Relaxed structures: Fm-3m MgSe(100) on Fd-3m Ge(110)

6 cells of MgSe(100) on 4 of Ge(110), with [001] along [001]; the film is strained by +3.8% and −2.1% in the plane and −0.1% along its normal. The learned potential PET-MAD placed the film on the substrate, for up to three pairs of terminations. DFT then relaxed up to 6 Å on each side of the interface, with the rest of the substrate held and the rest of the film rigid, and the same atoms of each slab alone.

The interface (88 Ge, 8 H, 42 Mg and 42 Se atoms), relaxed in r2SCAN+rVV10:
180
Lattice="0 5.658 0 -16.0032 0 0 0 0 53.76" pbc="T T F"
H -15.992 1.942 6.679
H -11.992 1.942 6.679
H -7.991 1.942 6.679
H -3.99 1.942 6.679
H -14.002 5.136 6.675
H -10.001 5.136 6.675
H -6 5.136 6.675
H -1.999 5.136 6.675
Ge -15.999 2.852 7.921
Ge -11.999 2.852 7.921
Ge -7.998 2.852 7.921
Ge -3.997 2.852 7.921
Ge -13.999 4.229 7.921
Ge -9.998 4.229 7.921
Ge -5.997 4.229 7.921
Ge -1.997 4.229 7.921
Ge -13.999 0.001 9.892
Ge -9.998 0.001 9.892
Ge -5.998 0.001 9.892
Ge -1.997 0.001 9.892
Ge -15.999 1.418 9.892
Ge -11.998 1.418 9.892
Ge -7.998 1.418 9.892
Ge -3.997 1.418 9.892
Ge -16.001 2.829 11.895
Ge -12.001 2.829 11.895
Ge -8 2.829 11.895
Ge -3.999 2.829 11.895
Ge -14 4.246 11.894
Ge -9.999 4.246 11.894
Ge -5.999 4.246 11.894
Ge -1.998 4.246 11.894
Ge -14.003 0 13.895
Ge -10.002 0 13.895
Ge -6.001 0 13.895
Ge -2 0 13.895
Ge -12.002 1.415 13.895
Ge -8.002 1.415 13.895
Ge -4.001 1.415 13.895
Ge 0 1.415 13.895
Ge -12.002 2.829 15.896
Ge -8.002 2.829 15.896
Ge -4.001 2.829 15.896
Ge 0 2.829 15.896
Ge -14.003 4.244 15.896
Ge -10.002 4.244 15.896
Ge -6.001 4.244 15.896
Ge -2 4.244 15.896
Ge -14.003 0 17.896
Ge -10.002 0 17.896
Ge -6.001 0 17.896
Ge -2 0 17.896
Ge -12.002 1.415 17.896
Ge -8.002 1.415 17.896
Ge -4.001 1.415 17.896
Ge 0 1.415 17.896
Ge -12.002 2.829 19.896
Ge -8.002 2.829 19.896
Ge -4.001 2.829 19.896
Ge 0 2.829 19.896
Ge -14.003 4.244 19.896
Ge -10.002 4.244 19.896
Ge -6.001 4.244 19.896
Ge -2 4.244 19.896
Ge -14.003 0 21.897
Ge -10.002 0 21.897
Ge -6.001 0 21.897
Ge -2 0 21.897
Ge -12.002 1.415 21.897
Ge -8.002 1.415 21.897
Ge -4.001 1.415 21.897
Ge 0 1.415 21.897
Ge -11.998 2.822 23.915
Ge -8.007 2.822 23.916
Ge -3.976 2.821 23.908
Ge -0.025 2.822 23.907
Ge -14.024 4.222 23.869
Ge -10.002 4.223 23.897
Ge -5.98 4.222 23.869
Ge -2.001 4.267 23.909
Ge -14.032 5.644 25.833
Ge -5.973 5.644 25.833
Ge -12.011 1.322 25.885
Ge -7.994 1.322 25.885
Ge -15.994 1.479 25.948
Ge -4.01 1.479 25.948
Ge -10.002 5.59 25.939
Ge -2 0.038 25.962
Ge -2.002 3.878 27.603
Ge -12.216 2.905 27.74
Ge -7.789 2.905 27.74
Ge -10.002 3.997 27.867
Ge -14.018 4.52 27.954
Ge -5.987 4.52 27.954
Ge -15.834 2.79 28.081
Ge -4.172 2.789 28.083
Se -12.574 2.121 30.225
Se -7.433 2.12 30.224
Se -10.003 4.978 30.178
Mg -12.882 5.061 30.385
Mg -7.125 5.061 30.385
Mg -15.465 2.049 30.66
Mg -4.542 2.049 30.661
Mg -10.003 2.222 30.704
Se -15.44 5.015 30.948
Se -4.568 5.014 30.948
Se -2.002 2.161 31.011
Mg -2.002 4.938 31.067
Se -12.572 5.02 33.312
Se -7.435 5.02 33.313
Se -10.004 2.173 33.354
Se -15.238 2.192 33.504
Mg -12.671 2.2 33.518
Mg -7.337 2.2 33.518
Se -4.77 2.192 33.504
Mg -2.002 2.169 33.544
Mg -15.335 5.019 33.508
Mg -4.673 5.019 33.509
Mg -10.004 4.998 33.552
Se -2.002 5.006 33.67
Mg -15.338 2.187 36.217
Se -12.671 2.187 36.217
Mg -10.004 2.187 36.217
Se -7.337 2.187 36.217
Mg -4.67 2.187 36.217
Se -2.002 2.187 36.217
Se -15.338 5.016 36.217
Mg -12.671 5.016 36.217
Se -10.004 5.016 36.217
Mg -7.337 5.016 36.217
Se -4.67 5.016 36.217
Mg -2.002 5.016 36.217
Se -15.338 2.187 38.938
Mg -12.671 2.187 38.938
Se -10.004 2.187 38.938
Mg -7.337 2.187 38.938
Se -4.67 2.187 38.938
Mg -2.002 2.187 38.938
Mg -15.338 5.016 38.938
Se -12.671 5.016 38.938
Mg -10.004 5.016 38.938
Se -7.337 5.016 38.938
Mg -4.67 5.016 38.938
Se -2.002 5.016 38.938
Mg -15.338 2.187 41.659
Se -12.671 2.187 41.659
Mg -10.004 2.187 41.659
Se -7.337 2.187 41.659
Mg -4.67 2.187 41.659
Se -2.002 2.187 41.659
Se -15.338 5.016 41.659
Mg -12.671 5.016 41.659
Se -10.004 5.016 41.659
Mg -7.337 5.016 41.659
Se -4.67 5.016 41.659
Mg -2.002 5.016 41.659
Se -15.337 2.182 44.339
Se -10.003 2.182 44.339
Se -4.669 2.182 44.339
Se -12.67 5.011 44.339
Se -7.336 5.011 44.339
Se -2.001 5.011 44.339
Mg -12.669 2.193 44.443
Mg -7.335 2.193 44.443
Mg -2 2.193 44.443
Mg -15.336 5.022 44.443
Mg -10.002 5.022 44.443
Mg -4.667 5.022 44.443
Mg -15.341 2.193 46.959
Mg -10.007 2.193 46.959
Mg -4.672 2.193 46.959
Mg -12.674 5.022 46.959
Mg -7.34 5.022 46.959
Mg -2.005 5.022 46.959
Se -12.674 2.184 47.171
Se -7.34 2.184 47.171
Se -2.005 2.184 47.171
Se -15.341 5.013 47.171
Se -10.007 5.013 47.171
Se -4.673 5.013 47.171

The strained slab of Fm-3m MgSe(100) alone (42 Mg and 42 Se atoms), relaxed in r2SCAN+rVV10:
84
Lattice="0 5.658 0 -16.0032 0 0 0 0 30.24" pbc="T T F"
Se -12.677 2.186 6.869
Se -7.342 2.185 6.869
Se -2.008 2.186 6.869
Se -15.344 5.014 6.869
Se -10.009 5.014 6.869
Se -4.675 5.015 6.869
Mg -15.344 2.199 7.102
Mg -10.01 2.209 7.101
Mg -4.675 2.198 7.102
Mg -12.677 5.036 7.102
Mg -7.342 5.035 7.102
Mg -2.008 5.032 7.102
Mg -12.676 2.189 9.615
Mg -7.342 2.19 9.616
Mg -2.007 2.19 9.616
Mg -15.344 5.017 9.616
Mg -10.009 5.019 9.615
Mg -4.675 5.017 9.616
Se -15.343 2.185 9.71
Se -10.009 2.184 9.709
Se -4.674 2.185 9.71
Se -12.677 5.013 9.71
Se -7.342 5.014 9.71
Se -2.008 5.014 9.71
Mg -15.343 2.188 12.4
Se -12.675 2.188 12.4
Mg -10.008 2.188 12.4
Se -7.341 2.188 12.4
Mg -4.674 2.188 12.4
Se -2.007 2.188 12.4
Se -15.343 5.017 12.4
Mg -12.675 5.017 12.4
Se -10.008 5.017 12.4
Mg -7.341 5.017 12.4
Se -4.674 5.017 12.4
Mg -2.007 5.017 12.4
Se -15.343 2.188 15.121
Mg -12.675 2.188 15.121
Se -10.008 2.188 15.121
Mg -7.341 2.188 15.121
Se -4.674 2.188 15.121
Mg -2.007 2.188 15.121
Mg -15.343 5.017 15.121
Se -12.675 5.017 15.121
Mg -10.008 5.017 15.121
Se -7.341 5.017 15.121
Mg -4.674 5.017 15.121
Se -2.007 5.017 15.121
Mg -15.343 2.188 17.843
Se -12.675 2.188 17.843
Mg -10.008 2.188 17.843
Se -7.341 2.188 17.843
Mg -4.674 2.188 17.843
Se -2.007 2.188 17.843
Se -15.343 5.017 17.843
Mg -12.675 5.017 17.843
Se -10.008 5.017 17.843
Mg -7.341 5.017 17.843
Se -4.674 5.017 17.843
Mg -2.007 5.017 17.843
Se -15.342 2.183 20.523
Se -10.007 2.183 20.523
Se -4.673 2.183 20.523
Se -12.675 5.013 20.523
Se -7.34 5.013 20.523
Se -2.006 5.013 20.523
Mg -12.674 2.194 20.626
Mg -7.339 2.194 20.626
Mg -2.005 2.194 20.626
Mg -15.341 5.023 20.626
Mg -10.006 5.023 20.626
Mg -4.672 5.023 20.626
Mg -15.345 2.194 23.143
Mg -10.011 2.194 23.143
Mg -4.677 2.194 23.143
Mg -12.678 5.023 23.143
Mg -7.344 5.023 23.143
Mg -2.01 5.023 23.143
Se -12.678 2.186 23.354
Se -7.344 2.186 23.354
Se -2.01 2.186 23.354
Se -15.346 5.015 23.354
Se -10.011 5.015 23.354
Se -4.677 5.015 23.354
